Relaxed surfaces of RhGa (Pm-3m)

Miller indices refer to the conventional cell with roughly a = 3.0 Å. A slab's termination, or an adsorbate's site, needn't be the most stable one. Unless it was free, the lattice is the bulk crystal's, which may come from another functional.

A (110) slab with H added as an adsorbate (Ga8HRh8), relaxed in RPBE with the first 8 atoms held:
17
Lattice="3.0581 4.3248 0 -3.0581 4.3248 0 0 0 20.8273" pbc="T T F"
Ga -1.529 4.325 5.793
Ga 1.529 4.325 5.793
Rh 0 2.162 6.034
Rh 0 6.487 6.034
Rh 0 0 8.144
Ga -1.529 2.162 8.071
Ga 1.529 2.162 8.071
Rh 0 4.325 8.144
Rh 0 2.193 10.181
Rh 0 6.454 10.18
Ga -1.547 4.324 10.256
Ga 1.547 4.324 10.256
Rh 0 8.649 12.28
Rh 0 4.329 12.387
Ga -1.527 2.163 12.529
Ga 1.527 2.163 12.529
H 0 4.289 13.984

A (110) slab with H added as an adsorbate (Ga8HRh8), relaxed in RPBE with the first 8 atoms held:
17
Lattice="3.0581 4.3248 0 -3.0581 4.3248 0 0 0 20.8273" pbc="T T F"
Ga -1.529 4.325 5.793
Ga 1.529 4.325 5.793
Rh 0 2.162 6.034
Rh 0 6.487 6.034
Rh 0 0 8.144
Ga -1.529 2.162 8.071
Ga 1.529 2.162 8.071
Rh 0 4.325 8.144
Rh 0 2.161 10.193
Ga 1.529 4.324 10.24
Rh 0 6.486 10.193
Ga -1.529 4.324 10.261
Rh 0.084 4.323 12.343
Rh 2.975 4.323 12.343
Ga -1.529 2.254 12.516
Ga -1.529 6.392 12.517
H 1.529 4.316 13.456

A (110) slab with S added as an adsorbate (Ga8Rh8S), relaxed in RPBE with the first 8 atoms held:
17
Lattice="3.0581 4.3248 0 -3.0581 4.3248 0 0 0 20.8273" pbc="T T F"
Ga -1.529 4.325 5.793
Ga 1.529 4.325 5.793
Rh 0 2.162 6.034
Rh 0 6.487 6.034
Rh 0 0 8.144
Ga -1.529 2.162 8.071
Ga 1.529 2.162 8.071
Rh 0 4.325 8.144
Rh 0.006 2.155 10.191
Ga -1.529 4.337 10.243
Rh -0.006 6.479 10.191
Ga 1.529 4.288 10.273
Rh -2.971 4.207 12.349
Rh -0.087 4.207 12.349
Ga 1.529 6.307 12.375
Ga 1.529 2.52 13.153
S -1.529 4.835 14.168

A (110) slab with S added as an adsorbate (Ga8Rh8S), relaxed in RPBE with the first 8 atoms held:
17
Lattice="3.0581 4.3248 0 -3.0581 4.3248 0 0 0 20.8273" pbc="T T F"
Ga -1.529 4.325 5.793
Ga 1.529 4.325 5.793
Rh 0 2.162 6.034
Rh 0 6.487 6.034
Rh 0 0 8.144
Ga -1.529 2.162 8.071
Ga 1.529 2.162 8.071
Rh 0 4.325 8.144
Ga -1.537 4.337 10.229
Ga 1.537 4.337 10.229
Rh 0 6.469 10.176
Rh 0 2.196 10.252
Rh 0 8.555 12.221
Rh 0 4.447 12.272
Ga -1.523 6.451 12.563
Ga 1.523 6.451 12.563
S 0 2.932 14.182
